Relaxed structures from a DFT study of the reaction Cu(dmap)2* → Cu(CH3N(CH3)CH2C(CH3)O)(dmap)* + H* on Al-terminated θ-CuAl2(001) precovered with 1.1 dmap per nm²

They can include metastable forms and reference structures, such as a clean host or a free molecule. Learned potentials proposed many of the starting structures, and made any amorphous part.

A slab (Al80C10Cu30H24N2O2), relaxed in rev-vdW-DF2 with the first 60 atoms held:
148
Lattice="13.5152 0 0 0 13.5152 0 0 0 25" pbc="T T F"
Al 2.275 0.068 6
Al 5.474 0.428 6
Al 13.447 2.275 6
Al 3.131 2.635 6
Al 7.681 2.771 6
Al 10.88 3.131 6
Al 5.338 4.978 6
Al 8.537 5.338 6
Al 13.087 5.474 6
Al 2.771 5.834 6
Al 10.744 7.681 6
Al 0.428 8.041 6
Al 4.978 8.177 6
Al 8.177 8.537 6
Al 2.635 10.384 6
Al 5.834 10.744 6
Al 10.384 10.88 6
Al 0.068 11.24 6
Al 8.041 13.087 6
Al 11.24 13.447 6
Cu 0 0 7.218
Cu 9.461 1.352 7.218
Cu 5.406 2.703 7.218
Cu 1.352 4.055 7.218
Cu 10.812 5.406 7.218
Cu 6.758 6.758 7.218
Cu 2.703 8.109 7.218
Cu 12.164 9.461 7.218
Cu 8.109 10.812 7.218
Cu 4.055 12.164 7.218
Al 3.987 0.924 8.435
Al 7.186 1.284 8.435
Al 11.736 1.419 8.435
Al 1.419 1.779 8.435
Al 9.393 3.627 8.435
Al 12.591 3.987 8.435
Al 3.627 4.122 8.435
Al 6.826 4.482 8.435
Al 1.284 6.33 8.435
Al 4.482 6.69 8.435
Al 9.033 6.826 8.435
Al 12.232 7.186 8.435
Al 6.69 9.033 8.435
Al 9.889 9.393 8.435
Al 0.924 9.529 8.435
Al 4.122 9.889 8.435
Al 12.096 11.736 8.435
Al 1.779 12.096 8.435
Al 6.33 12.232 8.435
Al 9.529 12.591 8.435
Cu 0 0 9.653
Cu 9.461 1.352 9.653
Cu 5.406 2.703 9.653
Cu 1.352 4.055 9.653
Cu 10.812 5.406 9.653
Cu 6.758 6.758 9.653
Cu 2.703 8.109 9.653
Cu 12.164 9.461 9.653
Cu 8.109 10.812 9.653
Cu 4.055 12.164 9.653
Al 5.569 0.404 10.714
Al 2.255 0.096 10.805
Al 13.493 2.271 10.825
Al 3.103 2.629 10.814
Al 7.697 2.784 10.811
Al 10.911 3.117 10.778
Al 5.324 4.99 10.805
Al 8.524 5.315 10.804
Al 13.111 5.528 10.77
Al 2.786 5.839 10.813
Al 10.712 7.694 10.795
Al 0.417 8.047 10.8
Al 4.979 8.178 10.804
Al 8.174 8.532 10.813
Al 2.627 10.373 10.813
Al 5.822 10.694 10.787
Al 10.368 10.908 10.817
Al 0.119 11.217 10.751
Al 8.112 13.06 10.839
Al 11.226 13.436 10.808
Cu 5.374 2.722 12.11
Cu 10.786 5.431 12.094
Cu 6.754 6.74 12.106
Cu 2.702 8.114 12.108
Cu 12.126 9.482 12.115
Cu 3.989 12.152 12.116
Cu 0.027 0.068 12.19
Cu 9.45 1.283 12.184
Cu 1.373 4.058 12.154
Cu 8.109 10.822 12.167
Al 3.881 0.947 12.848
Al 12.007 11.795 12.87
Al 6.257 12.309 12.948
Al 7.112 1.269 13.032
Al 11.728 1.576 13.002
Al 12.554 4.049 12.983
Al 3.679 4.295 13.032
Al 9.823 9.243 13.027
Al 1.683 11.937 13.034
Al 9.365 3.63 13.078
Al 6.869 4.459 13.089
Al 1.224 6.381 13.066
Al 4.51 6.762 13.148
Al 8.995 6.777 13.136
Al 12.245 7.194 13.079
Al 6.636 9.01 13.082
Al 0.881 9.461 13.129
Al 4.159 9.871 13.093
Al 1.009 2.024 13.511
Al 9.06 12.666 13.527
O 2.689 1.369 14.221
O 10.804 12.168 14.246
H 4.941 0.537 15.494
C 2.895 1.221 15.638
H 13.056 11.296 15.573
H 4.78 2.295 15.734
N 0.718 2.368 15.723
H 12.566 3.668 15.738
H 0.64 4.485 15.67
H 11.803 10.034 15.667
H 7.203 10.998 15.667
C 11.021 12.06 15.667
H 6.504 12.639 15.713
N 8.614 12.577 15.713
H 2.506 0.227 15.935
H 0.318 0.287 15.94
H 9.651 0.914 15.928
H 7.884 1.034 15.883
H 12.408 1.35 15.854
C 4.362 1.316 16.015
H 2.569 3.297 16.027
H 9.428 10.663 15.964
C 12.084 11.037 16.024
H 11.336 13.054 16.034
C 0.084 3.646 16.112
C 7.309 12.003 16.101
C 8.722 0.433 16.265
C 13.425 1.255 16.262
C 2.089 2.335 16.278
C 9.675 11.698 16.258
H 4.483 1.168 17.1
H 12.215 11.002 17.117
H 0.075 3.745 17.213
H 7.234 11.942 17.203
H 8.69 0.408 17.37
H 13.39 1.299 17.367
H 2.059 2.231 17.379
H 9.695 11.757 17.363
